Relaxed structures: BaZrO3/La0.5Bi0.5InO3 on BaZrO3(001)

Each layer is strained to the substrate's lattice, and an alloy is one ordered cell. In a superlattice, the layers' middles were held while the interfaces relaxed.

Bulk La0.5Bi0.5InO3, strained in its (001) plane, started from a⁻a⁻c⁺ tilts (La0.5Bi0.5InO3), relaxed in r2SCAN:
{"group": "P2_1/m", "cell": {"a": 5.947, "b": 8.057, "c": 5.947, "beta": 90.0}, "sites": [["Bi", "2e", 0.0106, 0.25, 0.5328], ["In", "2a", 0, 0, 0], ["In", "2d", 0.5, 0, 0.5], ["La", "2e", 0.4973, 0.25, 0.046], ["O", "2e", 0.111, 0.75, 0.045], ["O", "2e", 0.3685, 0.75, 0.5436], ["O", "4f", 0.189, 0.0659, 0.3097], ["O", "4f", 0.3196, 0.048, 0.8128]]}

Bulk La0.5Bi0.5InO3, strained in its (001) plane, started from a⁻a⁻c⁻ tilts (La0.5Bi0.5InO3), relaxed in r2SCAN:
{"group": "P2/c", "cell": {"a": 5.947, "b": 5.947, "c": 8.079, "beta": 90.76}, "sites": [["Bi", "2f", 0.5, 0.0175, 0.75], ["In", "2a", 0, 0, 0], ["In", "2b", 0.5, 0.5, 0], ["La", "2e", 0, 0.4891, 0.75], ["O", "2e", 0, 0.0918, 0.75], ["O", "2f", 0.5, 0.3966, 0.75], ["O", "4g", 0.1824, 0.3216, 0.0359], ["O", "4g", 0.3162, 0.1827, 0.458]]}

A superlattice of the two layers (11 Ba, 6 Bi, 13 In, 7 La, 72 O and 11 Zr atoms), relaxed in r2SCAN:
120
Lattice="5.947 0 0 0 5.947 0 0 0 49.3146" pbc="T T T"
Zr 5.933 0.054 0.022
In 2.982 3.017 0.016
O 4.223 1.144 0.14
O 4.892 4.109 0.096
O 2.822 3.026 2.134
O 0.15 5.922 2.089
Ba 2.966 5.923 2.141
Ba 0.018 2.943 2.158
O 4.503 1.51 4.143
Zr 2.969 2.965 4.2
O 4.428 4.49 4.168
Zr 0.011 5.931 4.223
O 1.537 1.421 4.265
O 1.435 4.403 4.304
O 5.901 0.009 6.31
O 3.019 2.962 6.31
Ba 5.945 2.965 6.319
Ba 2.978 5.942 6.317
Zr 0 0 8.411
O 1.487 1.487 8.405
O 4.46 1.487 8.416
Zr 2.974 2.974 8.411
O 1.487 4.46 8.405
O 4.46 4.46 8.416
O 0.007 0 10.513
Ba 2.973 0 10.513
Ba 0 2.973 10.513
O 2.966 2.973 10.513
Zr 0 0 12.616
O 1.487 1.487 12.621
O 4.46 1.487 12.611
Zr 2.974 2.974 12.616
O 1.487 4.46 12.621
O 4.46 4.46 12.611
Ba 2.974 0 14.718
O 5.94 0 14.718
Ba 0 2.974 14.718
O 2.981 2.974 14.718
O 1.51 1.462 16.748
O 1.459 4.434 16.742
Zr 2.957 2.975 16.822
Zr 0.016 5.944 16.825
O 4.482 1.509 16.891
O 4.439 4.479 16.882
Ba 2.977 0.012 18.915
O 2.773 2.986 18.922
Ba 5.942 2.963 18.882
O 0.188 5.943 18.927
O 4.411 1.425 20.801
O 4.564 4.381 20.781
Zr 5.925 0.027 21.033
Zr 3.015 3.029 21.023
O 1.477 1.517 21.241
O 1.632 4.606 21.298
O 3.357 2.785 23.032
Ba 0.047 3.086 23.11
O 5.412 5.877 23.057
La 2.947 0.27 23.155
O 1.395 1.581 24.673
O 1.921 4.787 24.737
In 2.974 2.943 25.152
In 0.058 5.925 25.155
O 4.153 1.113 25.458
O 4.844 4.087 25.636
La 2.991 5.703 27.105
O 0.672 0.23 27.193
Bi 5.885 2.78 27.18
O 2.198 3.254 27.167
O 4.829 4.102 28.633
O 4.051 1.128 28.747
In 2.974 2.986 29.172
In 0.001 5.944 29.18
O 1.903 4.832 29.581
O 1.116 1.852 29.7
La 2.954 0.276 31.185
O 3.758 2.711 31.183
Bi 0.068 3.17 31.191
O 5.281 5.686 31.185
O 1.124 1.842 32.669
O 1.901 4.834 32.814
In 0 0 33.2
In 2.974 2.974 33.2
O 4.046 1.113 33.587
O 4.823 4.105 33.731
O 0.66 0.268 35.215
Bi 5.884 2.778 35.215
O 2.191 3.233 35.215
La 2.99 5.673 35.215
O 4.823 4.105 36.698
O 4.046 1.113 36.842
In 0 0 37.229
In 2.974 2.974 37.229
O 1.901 4.834 37.615
O 1.124 1.842 37.76
La 2.957 0.274 39.243
O 3.756 2.714 39.243
Bi 0.063 3.169 39.243
O 5.287 5.679 39.243
O 1.127 1.843 40.705
O 1.889 4.828 40.849
In 0 0.012 41.249
In 2.963 2.982 41.256
O 4.047 1.132 41.646
O 4.788 4.142 41.852
O 0.687 0.272 43.233
Bi 5.858 2.797 43.296
O 2.183 3.247 43.263
La 3.003 5.693 43.291
O 4.122 1.137 44.898
O 4.911 4.069 44.87
In 0.066 0.05 45.247
In 2.915 2.963 45.269
O 1.968 4.871 45.626
O 1.273 1.723 45.879
La 2.901 0.314 47.291
O 3.65 2.814 47.275
O 5.392 5.62 47.27
Bi 5.766 3.368 47.378
O 1.266 1.654 49.033
O 1.77 4.794 48.999
